Relaxed structures from a DFT study of these cases:
- Al on In's site with added H near the interface of amorphous HfO2 on amorphous In3GaZn2O8
- Al on In's site near the interface of amorphous HfO2 on amorphous In3GaZn2O8

They can include metastable forms and reference structures, such as a clean host or a free molecule. Learned potentials proposed many of the starting structures, and made any amorphous part.

A periodic cell (AlGa10HHf40In29O160Zn20, net moment 1 μB), relaxed in r2SCAN:
261
Lattice="11 0 0 0 11 0 0 0 26.6804" pbc="T T T"
O 4.341 5.737 0.317
In 1.723 9.253 0.268
O 5.058 0.008 0.507
Ga 0.837 4.077 0.743
O 3.48 8.261 0.714
O 10.5 5.381 0.893
In 9.627 1.831 0.95
Zn 5.033 1.876 1.087
O 0.41 7.771 1.114
O 7 5.296 1.411
Zn 6.901 7.386 1.413
O 7.412 9.646 1.46
O 8.852 7.333 1.564
In 9.61 9.38 1.786
O 0.566 2.608 1.902
O 0.696 10.207 1.9
In 1.864 0.958 2.018
O 1.938 5.046 1.982
In 4.849 9.511 1.964
In 3.658 6.502 2.104
Zn 7.209 0.413 2.244
In 8.878 5.251 2.326
O 3.558 2.164 2.438
Zn 5.921 4.116 2.446
Ga 0.732 6.45 2.405
O 9.224 0.399 2.462
O 6.426 2.271 2.472
O 5.389 7.61 2.748
O 9.137 3.192 2.784
O 3.121 10.412 2.951
Zn 3.018 3.805 3.326
O 2.114 7.337 3.291
O 4.597 5.018 3.459
O 5.782 10.714 3.528
O 10.502 5.901 3.657
In 1.528 9.242 3.715
Zn 4.239 0.859 3.849
Zn 7.722 2.405 3.946
O 10.254 9.077 3.882
In 10.983 3.412 4.001
O 7.874 5.615 4.226
O 0.696 1.299 4.256
In 9.951 0.13 4.492
In 5.752 6.566 4.658
In 9.223 7.371 4.658
O 1.847 3.969 4.826
O 8.005 0.679 4.939
O 7.261 8.066 4.94
In 6.638 9.942 5.309
O 3.513 1.388 5.51
O 7.038 3.075 5.666
O 9.808 3.724 5.691
O 3.83 6.922 5.664
Ga 8.083 4.628 5.825
O 1.855 9.307 5.777
In 1.537 1.181 6.23
In 2.574 5.308 6.248
O 6.261 5.43 6.344
O 4.748 9.748 6.336
O 10.649 0.064 6.508
O 9.912 7.923 6.543
Ga 3.374 8.488 6.509
Zn 5.421 3.584 6.822
Ga 4.263 0.445 6.923
In 7.628 1.431 6.943
Zn 0.3 9.197 6.957
O 7.448 10.365 7.213
O 5.565 1.623 7.461
O 3.792 4.266 7.544
O 8.714 5.34 7.482
O 1.053 5.53 7.619
In 10.568 3.993 7.714
O 2.738 0.305 7.927
O 0.837 2.253 7.944
Ga 9.161 7.08 7.942
O 9.038 2.352 8.113
Zn 6.644 5.931 8.125
O 2.992 8.045 8.275
In 10.315 0.592 8.556
O 7.513 7.547 8.781
O 0.51 9.766 8.834
O 6.258 4.229 9.002
Zn 1.543 6.762 9.075
In 7.021 9.713 9.102
H 4.612 7.363 9.201
Zn 2.153 1.855 9.343
O 10.392 7.013 9.293
Zn 5.397 1.293 9.463
In 2.655 9.716 9.54
In 4.22 4.479 9.582
O 4.957 10.358 9.622
O 9.058 10.034 9.724
O 7.266 1.2 9.752
In 7.977 3.34 9.791
O 10.003 4.247 9.819
O 3.972 2.44 9.899
O 5.057 6.862 9.923
Ga 10.504 8.813 10.241
O 10.436 1.188 10.527
O 2.838 5.85 10.459
O 1.265 8.063 10.664
O 2.358 0.372 10.79
Ga 9.793 5.918 10.788
In 7.055 7.15 11.014
O 1.659 2.975 11.155
O 7.975 5.306 11.188
O 6.722 9.168 11.211
In 8.535 0.544 11.275
O 9.187 7.682 11.349
Al 3.849 7.083 11.445
O 3.645 8.845 11.507
In 10.608 3.029 11.574
Ga 5.117 10.046 11.57
O 8.493 2.695 11.788
Zn 0.773 0.378 11.86
In 3.559 1.889 11.942
O 4.056 4.016 12.127
In 2.041 4.775 12.138
O 10.816 9.701 12.112
O 5.409 0.835 12.242
O 10.884 5.246 12.176
O 5.36 6.701 12.462
In 1.374 8.327 12.735
Zn 8.04 4.225 12.902
O 2.769 6.646 13.046
O 10.818 1.522 13.147
In 9.166 8.793 13.131
O 8.124 10.715 13.106
Ga 4.978 5.056 13.286
O 2.593 0.981 13.582
O 5.178 9.806 13.645
O 6.405 4.091 13.83
O 10.755 7.485 13.857
O 1.23 3.933 13.969
O 7.722 7.643 14.012
Zn 5.876 8.017 13.965
Hf 6.336 0.401 14.222
Zn 3.371 10.36 14.346
O 9.176 4.595 14.42
Hf 10.953 5.575 14.383
Zn 9.735 0.709 14.639
O 2.247 8.75 14.64
Hf 1.157 2.016 14.7
O 4.303 5.299 15.005
O 5.206 1.924 15.104
O 8.041 0.477 15.426
Hf 3.155 7.02 15.367
O 0.451 10.936 15.374
Zn 8.267 6.698 15.558
O 10.406 2.418 15.655
O 4.933 7.954 15.663
Hf 5.806 3.895 15.801
O 1.488 5.94 15.791
O 5.8 10.721 16.138
O 2.451 2.358 16.225
O 9.996 5.959 16.254
O 3.088 10.707 16.284
O 7.469 2.831 16.419
Hf 9.254 3.865 16.437
O 6.925 5.467 16.39
Hf 1.335 9.743 16.673
Hf 4.324 1.183 16.846
O 7.663 7.955 17.026
Hf 5.831 8.934 17.203
Hf 7.803 0.945 17.346
O 2.521 7.832 17.269
O 4.609 3.415 17.351
O 10.81 8.29 17.369
O 0.162 4.119 17.57
Hf 0.658 6.41 17.643
O 9.492 10.697 17.665
Hf 2.052 3.319 17.908
O 9.259 2.1 18.243
O 8.643 4.668 18.212
O 5.94 1.273 18.296
Hf 9.054 8.816 18.331
Hf 7.085 6.026 18.355
O 5.32 7.391 18.427
O 4.501 9.909 18.513
O 7.231 10.035 18.508
O 1.289 10.676 18.468
O 3.366 1.858 18.67
O 2.198 5.197 18.698
O 0.907 2.148 19.117
Hf 10.497 0.575 19.234
O 5.987 4.806 19.329
Hf 5.24 2.993 19.444
Hf 10.076 3.693 19.429
Hf 3.614 8.157 19.37
O 10.694 5.88 19.489
O 8.355 7.202 19.485
O 1.504 7.729 19.73
O 10.021 9.491 19.993
Hf 5.908 10.704 20.035
Hf 2.508 0.675 20.098
O 6.841 2.433 20.485
Hf 1.542 5.789 20.632
O 3.639 6.58 20.645
O 4.529 1.043 20.723
O 9.837 1.956 20.702
O 8.725 4.505 20.717
O 2.729 9.712 20.728
O 5.093 9.043 20.903
O 0.643 0.187 21.004
O 0.502 4.004 21.029
O 4.287 3.691 21.126
Hf 9.306 6.35 21.139
Hf 0.712 9.076 21.189
O 7.349 10.66 21.371
O 2.304 1.93 21.713
O 0.114 6.985 21.868
Hf 7.506 3.476 21.982
Hf 0.321 2.15 22.089
O 8.039 7.611 22.081
Hf 4.407 5.495 22.213
O 6.421 5.193 22.37
O 2.269 5.643 22.526
Hf 3.916 9.133 22.594
Hf 4.158 2.151 22.652
Hf 8.222 9.525 22.654
O 1.974 8.564 22.814
O 10.236 9.395 22.787
O 4.196 0.035 23.106
O 8.869 5.364 23.067
O 6.2 2.354 23.234
O 8.914 2.607 23.264
O 4.816 7.363 23.261
O 4.042 4.052 23.614
O 0.608 0.676 23.719
O 0.449 3.257 23.809
Hf 7.266 6.583 23.796
Hf 1.358 6.867 23.824
O 7.283 8.646 24.247
O 8.625 10.916 24.236
Hf 9.732 4.204 24.538
O 3.221 1.839 24.553
Hf 7.533 1.696 24.669
Hf 10.516 10.243 24.688
O 3.76 9.195 24.843
O 6.137 0.184 24.912
O 10.939 5.906 24.894
O 5.761 5.783 24.987
O 2.81 6.298 25.038
O 0.595 8.5 25.231
Hf 4.128 0.118 25.261
Hf 1.179 1.886 25.273
O 8.043 3.506 25.47
O 8.413 6.256 25.475
Hf 3.862 4.307 25.589
Hf 4.494 7.375 25.589
Hf 7.288 9.884 26.064
O 10.846 0.557 26.194
O 10.6 3.114 26.184
O 9.293 9.142 26.2
O 5.289 3.134 26.342
O 2.169 3.509 26.276
Zn 6.757 4.67 26.296
Hf 10.034 7.106 26.347
O 2.385 0.311 26.498
O 6.057 8.276 26.531
O 7.938 0.955 26.622

A periodic cell (AlGa10HHf40In29O160Zn20, charge +3), relaxed in r2SCAN:
261
Lattice="11 0 0 0 11 0 0 0 26.6804" pbc="T T T"
O 4.334 5.724 0.34
In 1.709 9.241 0.259
O 5.053 0.007 0.51
Ga 0.827 4.081 0.738
O 3.458 8.249 0.735
In 9.618 1.831 0.946
O 10.507 5.398 0.927
Zn 5.054 1.882 1.042
O 0.39 7.79 1.139
O 6.978 5.3 1.438
Zn 6.896 7.389 1.413
O 7.402 9.64 1.474
O 8.843 7.339 1.593
In 9.596 9.393 1.793
In 1.873 0.951 1.936
O 0.564 2.61 1.911
In 4.855 9.498 1.945
O 0.683 10.217 1.905
O 1.926 5.037 2.003
In 3.646 6.501 2.118
Zn 7.2 0.432 2.196
In 8.864 5.27 2.33
O 3.548 2.169 2.364
Zn 5.885 4.117 2.448
Ga 0.716 6.45 2.404
O 9.21 0.409 2.483
O 6.37 2.266 2.518
O 9.11 3.204 2.761
O 5.383 7.607 2.772
O 3.124 10.42 2.92
Zn 2.995 3.782 3.265
O 2.1 7.32 3.324
O 4.57 5.011 3.497
O 5.791 10.709 3.522
Zn 4.269 0.892 3.746
O 10.509 5.894 3.683
In 1.536 9.249 3.677
Zn 7.721 2.406 3.937
In 10.954 3.415 3.943
O 10.259 9.09 3.906
O 7.898 5.648 4.241
O 0.641 1.31 4.257
In 9.945 0.124 4.512
In 5.799 6.576 4.635
In 9.263 7.38 4.691
O 1.844 3.838 4.819
O 8.016 0.694 4.962
O 7.303 8.085 4.969
In 6.643 9.953 5.28
O 3.514 1.413 5.404
O 9.79 3.682 5.648
O 7.051 3.105 5.656
O 3.864 6.906 5.68
O 1.864 9.307 5.741
Ga 8.098 4.654 5.83
In 2.617 5.261 6.106
In 1.547 1.349 6.152
O 6.313 5.486 6.345
O 4.744 9.742 6.351
O 10.712 0.072 6.55
Ga 3.368 8.48 6.453
O 9.989 7.945 6.586
Ga 4.266 0.481 6.79
Zn 5.474 3.629 6.804
In 7.618 1.459 6.939
Zn 0.368 9.234 6.982
O 7.416 10.388 7.195
O 5.549 1.629 7.399
O 1.023 5.509 7.401
O 3.785 4.252 7.478
O 8.817 5.354 7.467
In 10.552 3.991 7.647
O 2.745 0.444 7.83
O 0.84 2.303 7.928
Ga 9.267 7.059 7.967
O 9.056 2.359 8.09
Zn 6.503 6.062 8.121
O 2.83 8.143 8.229
In 10.332 0.648 8.534
O 6.322 4.149 8.825
Zn 1.55 6.728 8.757
O 7.634 7.55 8.77
O 0.541 9.721 8.988
In 6.985 9.65 9.03
Zn 2.132 2.013 9.339
In 2.74 9.951 9.31
Zn 5.397 1.38 9.379
O 10.606 7.105 9.373
In 4.309 4.491 9.482
O 4.963 10.435 9.602
O 7.246 1.295 9.732
O 5.26 6.538 9.721
O 8.975 10.121 9.663
In 8.006 3.385 9.757
O 10.036 4.283 9.8
O 3.961 2.493 9.895
Ga 10.289 8.897 10.205
O 2.731 5.968 10.29
O 10.408 1.224 10.508
O 2.377 0.41 10.768
Ga 9.795 5.917 10.776
Al 4.02 7.072 10.836
In 6.978 7.027 10.971
O 1.608 3.011 11.132
O 3.616 8.802 11.13
O 6.621 9.056 11.123
O 7.984 5.263 11.179
O 9.094 7.674 11.233
In 8.482 0.628 11.25
Ga 5.166 10.155 11.521
In 10.583 3.04 11.64
Zn 0.737 0.376 11.742
O 8.502 2.72 11.798
In 3.539 1.941 11.944
H 2.989 8.596 11.891
O 10.739 9.644 11.931
In 1.965 4.885 11.993
O 3.943 4.103 12.061
O 5.414 0.914 12.215
O 10.854 5.31 12.171
O 4.98 6.766 12.355
O 1.895 7.602 12.468
Zn 8.036 4.239 12.939
In 8.781 8.745 12.991
O 7.968 10.671 12.997
O 10.842 1.415 13.167
Ga 4.876 5.113 13.242
O 2.12 6.535 13.47
O 5.024 9.805 13.471
O 2.592 0.995 13.6
In 0.739 8.99 13.655
O 6.346 4.202 13.75
O 7.443 7.431 13.815
O 1.205 3.979 13.887
Zn 5.64 7.999 13.888
O 10.281 7.571 14.019
Hf 6.268 0.409 14.218
O 9.306 4.476 14.373
Hf 10.959 5.681 14.38
Zn 3.4 10.414 14.493
Hf 1.2 2.174 14.624
Zn 9.773 0.633 14.768
O 2.36 8.745 14.911
O 5.204 1.957 15.048
O 4.235 5.305 14.971
O 0.244 10.349 15.205
O 7.977 0.415 15.396
Zn 8.194 6.75 15.486
Hf 3.122 6.974 15.556
O 10.493 2.267 15.704
O 4.906 7.937 15.66
Hf 5.82 3.921 15.753
O 1.419 5.9 15.894
O 5.579 10.659 15.993
O 2.443 2.495 16.188
O 9.923 5.931 16.23
O 7.497 2.824 16.318
O 2.888 10.884 16.337
Hf 9.289 3.83 16.421
O 6.895 5.49 16.355
Hf 4.282 1.262 16.826
Hf 1.344 9.631 16.837
O 7.653 7.99 16.959
Hf 5.8 8.934 17.195
Hf 7.802 0.966 17.339
O 4.663 3.412 17.31
O 2.5 7.864 17.387
O 10.772 8.24 17.435
O 0.092 4.098 17.587
O 9.494 10.707 17.648
Hf 0.523 6.34 17.71
Hf 1.98 3.318 17.933
O 5.921 1.273 18.227
O 9.216 2.101 18.245
O 8.605 4.643 18.166
Hf 7.065 6.015 18.336
Hf 9.005 8.828 18.334
O 5.3 7.39 18.398
O 7.196 10.063 18.449
O 4.473 9.9 18.497
O 1.247 10.646 18.539
O 3.335 1.888 18.655
O 2.126 5.184 18.708
O 0.86 2.123 19.124
Hf 10.444 0.564 19.279
O 5.968 4.811 19.322
Hf 5.228 2.998 19.436
Hf 3.607 8.154 19.43
Hf 10.002 3.686 19.464
O 10.63 5.858 19.525
O 8.319 7.207 19.463
O 1.478 7.725 19.794
O 9.977 9.504 19.999
Hf 5.869 10.7 20.023
Hf 2.476 0.686 20.109
O 6.82 2.41 20.461
O 3.619 6.539 20.638
O 4.5 1.038 20.701
O 9.781 1.958 20.718
O 8.651 4.526 20.71
Hf 1.506 5.788 20.673
O 2.7 9.726 20.753
O 5.056 9.033 20.896
O 0.606 0.196 21.031
O 0.456 3.993 21.036
O 4.291 3.682 21.13
Hf 9.255 6.362 21.168
Hf 0.678 9.081 21.218
O 7.319 10.64 21.342
O 2.277 1.939 21.716
O 0.073 6.975 21.891
Hf 7.464 3.457 21.98
Hf 0.288 2.148 22.102
O 7.986 7.628 22.084
Hf 4.393 5.49 22.226
O 6.404 5.186 22.389
O 2.248 5.644 22.545
Hf 3.883 9.136 22.613
Hf 4.132 2.151 22.656
Hf 8.179 9.54 22.67
O 1.942 8.564 22.832
O 10.192 9.397 22.803
O 4.183 0.036 23.109
O 8.853 5.387 23.077
O 6.174 2.345 23.235
O 8.876 2.622 23.272
O 4.787 7.364 23.265
O 4.018 4.048 23.619
O 0.581 0.676 23.727
O 0.424 3.258 23.817
Hf 7.241 6.588 23.808
Hf 1.334 6.865 23.848
O 7.253 8.649 24.269
O 8.594 10.931 24.259
Hf 9.708 4.211 24.544
O 3.198 1.836 24.558
Hf 7.498 1.713 24.69
Hf 10.486 10.251 24.699
O 6.117 0.19 24.921
O 10.917 5.905 24.92
O 3.731 9.193 24.856
O 5.738 5.791 24.999
O 2.789 6.296 25.063
O 0.565 8.498 25.245
Hf 4.112 0.118 25.258
Hf 1.159 1.898 25.268
O 8.039 3.51 25.5
O 8.387 6.263 25.5
Hf 3.854 4.304 25.595
Hf 4.47 7.372 25.599
Hf 7.263 9.885 26.073
O 10.828 0.571 26.207
O 10.59 3.131 26.198
O 9.272 9.15 26.221
O 5.308 3.134 26.311
O 2.168 3.498 26.294
Zn 6.757 4.695 26.306
Hf 10.016 7.115 26.359
O 2.368 0.298 26.5
O 6.019 8.289 26.564
O 7.9 0.963 26.664

A periodic cell (AlGa10HHf40In29O160Zn20, charge +3), relaxed in r2SCAN:
261
Lattice="11 0 0 0 11 0 0 0 26.6804" pbc="T T T"
In 1.715 9.231 0.25
O 4.344 5.716 0.341
O 5.052 0.01 0.507
Ga 0.834 4.075 0.731
O 3.463 8.244 0.736
In 9.627 1.825 0.943
O 10.512 5.392 0.925
Zn 5.053 1.882 1.045
O 0.4 7.786 1.139
O 6.985 5.298 1.431
Zn 6.902 7.379 1.397
O 7.402 9.636 1.468
O 8.85 7.341 1.581
In 9.594 9.398 1.788
In 1.886 0.947 1.919
O 0.575 2.602 1.904
In 4.865 9.503 1.939
O 0.684 10.22 1.89
O 1.934 5.045 1.981
In 3.646 6.505 2.112
Zn 7.199 0.437 2.167
In 8.871 5.276 2.325
O 3.557 2.159 2.372
Ga 0.719 6.444 2.402
O 9.21 0.415 2.487
O 6.391 2.281 2.489
Zn 5.888 4.127 2.45
O 9.122 3.211 2.756
O 5.391 7.612 2.757
O 3.129 10.415 2.909
Zn 3 3.782 3.241
O 2.098 7.309 3.342
O 4.567 5.02 3.493
O 5.795 10.723 3.514
O 10.507 5.914 3.683
In 1.527 9.25 3.652
Zn 4.25 0.874 3.772
Zn 7.73 2.388 3.911
In 10.953 3.403 3.938
O 10.255 9.104 3.894
O 7.898 5.683 4.218
O 0.649 1.322 4.272
In 9.953 0.132 4.525
In 5.796 6.613 4.619
In 9.266 7.401 4.69
O 1.83 3.886 4.768
O 8.028 0.715 4.973
O 7.306 8.107 4.997
In 6.649 9.985 5.279
O 3.535 1.435 5.431
O 7.05 3.118 5.612
O 9.791 3.718 5.643
O 3.856 6.97 5.646
O 1.866 9.41 5.702
Ga 8.103 4.663 5.78
In 2.547 5.362 6.007
In 1.561 1.332 6.172
O 6.285 5.483 6.294
Ga 3.355 8.547 6.413
O 4.749 9.789 6.36
O 10.715 0.104 6.563
O 10.019 7.993 6.573
Zn 5.426 3.647 6.673
Ga 4.292 0.525 6.845
In 7.603 1.509 6.952
Zn 0.413 9.271 7.006
O 7.399 10.444 7.192
O 3.728 4.271 7.326
O 5.535 1.734 7.43
O 8.792 5.423 7.424
O 1.008 5.54 7.387
In 10.541 4.021 7.646
O 2.762 0.5 7.871
O 0.852 2.349 7.937
Zn 6.685 6.056 8.038
Ga 9.283 7.12 7.951
O 9.053 2.414 8.085
O 2.708 8.19 8.133
In 10.337 0.698 8.54
O 7.616 7.593 8.742
O 6.317 4.281 8.809
Zn 1.516 6.761 8.757
In 6.932 9.707 9.018
O 0.522 9.778 8.995
In 4.271 4.798 9.222
Zn 2.183 2.117 9.337
In 2.772 9.946 9.331
Zn 5.346 1.559 9.435
O 10.584 7.143 9.37
O 4.991 10.602 9.526
O 7.213 1.427 9.726
O 8.937 10.17 9.655
In 7.981 3.458 9.765
O 10.003 4.338 9.802
O 5.072 6.665 9.889
O 4.005 2.815 10.044
Ga 10.255 8.938 10.178
O 2.665 5.967 10.325
O 10.345 1.256 10.517
O 2.312 0.516 10.676
Ga 9.744 5.964 10.792
In 6.877 7.073 10.922
Al 3.781 7.231 11.13
O 3.603 8.973 11.05
O 6.603 9.114 11.094
In 8.4 0.667 11.231
O 1.582 3.002 11.177
O 7.933 5.324 11.193
O 9.051 7.72 11.218
H 4.323 3.838 11.498
Ga 5.071 10.108 11.461
Zn 0.682 0.375 11.697
In 10.538 3.044 11.671
O 8.461 2.764 11.816
O 10.82 9.595 11.904
In 3.433 1.768 11.98
In 1.892 4.873 11.972
O 5.348 0.874 12.186
O 10.811 5.325 12.181
O 3.906 4.017 12.369
O 4.996 6.797 12.478
O 2.302 7.477 12.49
Zn 8.023 4.295 12.949
In 8.879 8.748 13.018
O 8.009 10.674 12.987
O 10.824 1.401 13.154
Ga 4.907 5.222 13.409
O 2.249 6.388 13.505
In 0.942 8.899 13.507
O 5.072 9.807 13.518
O 2.526 0.867 13.628
O 6.343 4.211 13.782
O 1.167 3.935 13.886
O 7.529 7.485 13.897
O 10.431 7.55 13.945
Zn 5.722 8.041 13.94
Hf 6.287 0.37 14.215
O 9.302 4.458 14.388
Hf 10.968 5.652 14.4
Zn 3.442 10.333 14.518
Hf 1.167 2.123 14.632
Zn 9.788 0.537 14.735
O 2.38 8.668 14.938
O 5.205 1.91 15.049
O 4.254 5.244 15.116
O 0.28 10.264 15.118
O 8.001 0.34 15.396
Zn 8.205 6.711 15.528
Hf 3.151 6.926 15.636
O 10.475 2.201 15.706
O 4.93 7.912 15.686
Hf 5.841 3.846 15.787
O 1.428 5.864 15.908
O 5.634 10.643 16.034
O 2.437 2.437 16.18
O 9.932 5.911 16.236
O 7.514 2.756 16.318
O 2.91 10.815 16.345
Hf 9.29 3.787 16.424
O 6.922 5.427 16.37
Hf 4.294 1.2 16.839
Hf 1.318 9.594 16.799
O 7.653 7.934 17.004
Hf 5.815 8.903 17.222
Hf 7.814 0.899 17.333
O 4.665 3.353 17.326
O 2.504 7.831 17.416
O 10.778 8.198 17.444
O 0.097 4.055 17.577
O 9.515 10.651 17.637
Hf 0.529 6.301 17.721
Hf 1.989 3.275 17.923
O 5.936 1.232 18.246
O 8.616 4.596 18.171
O 9.22 2.046 18.251
Hf 7.074 5.977 18.348
O 5.3 7.352 18.414
Hf 9.017 8.784 18.353
O 4.487 9.875 18.509
O 7.219 10.025 18.472
O 1.244 10.615 18.515
O 3.336 1.839 18.651
O 2.132 5.141 18.709
O 0.866 2.092 19.123
Hf 10.455 0.523 19.271
O 5.973 4.766 19.321
Hf 5.229 2.955 19.445
Hf 3.607 8.127 19.436
Hf 10.011 3.64 19.466
O 10.638 5.815 19.53
O 8.33 7.16 19.478
O 1.478 7.687 19.805
O 9.979 9.47 20.011
Hf 5.882 10.681 20.035
Hf 2.479 0.648 20.106
O 6.821 2.375 20.476
O 3.624 6.51 20.64
O 4.503 1.014 20.705
O 9.792 1.919 20.719
O 8.662 4.485 20.713
Hf 1.515 5.75 20.676
O 2.706 9.692 20.751
O 5.065 9.013 20.906
O 0.615 0.159 21.025
O 0.462 3.958 21.041
O 4.292 3.658 21.133
Hf 9.264 6.322 21.177
Hf 0.684 9.046 21.224
O 7.332 10.623 21.352
O 2.282 1.907 21.711
O 0.08 6.941 21.898
Hf 7.465 3.433 21.984
Hf 0.296 2.115 22.1
O 8.002 7.601 22.087
Hf 4.4 5.467 22.229
O 6.41 5.168 22.385
O 2.254 5.617 22.549
Hf 3.891 9.116 22.615
Hf 4.134 2.13 22.655
Hf 8.192 9.514 22.668
O 1.95 8.539 22.835
O 10.204 9.372 22.808
O 4.191 0.016 23.108
O 8.854 5.359 23.08
O 6.175 2.327 23.242
O 8.878 2.598 23.274
O 4.79 7.344 23.27
O 4.024 4.028 23.622
O 0.592 0.653 23.725
O 0.428 3.234 23.813
Hf 7.247 6.57 23.808
Hf 1.339 6.841 23.847
O 7.259 8.631 24.265
O 8.601 10.91 24.258
Hf 9.716 4.189 24.542
O 3.2 1.815 24.553
Hf 7.504 1.696 24.69
Hf 10.493 10.235 24.698
O 6.125 0.17 24.919
O 10.922 5.884 24.921
O 3.733 9.178 24.859
O 5.744 5.774 24.998
O 2.795 6.278 25.066
O 0.569 8.479 25.243
Hf 4.119 0.104 25.256
Hf 1.166 1.883 25.264
O 8.047 3.494 25.501
O 8.394 6.258 25.498
Hf 3.86 4.295 25.596
Hf 4.476 7.358 25.596
Hf 7.274 9.869 26.063
O 10.831 0.562 26.202
O 10.599 3.123 26.197
O 9.282 9.142 26.22
O 5.313 3.122 26.304
O 2.177 3.48 26.293
Zn 6.761 4.675 26.306
Hf 10.024 7.105 26.358
O 2.371 0.285 26.494
O 6.023 8.283 26.556
O 7.908 0.948 26.662
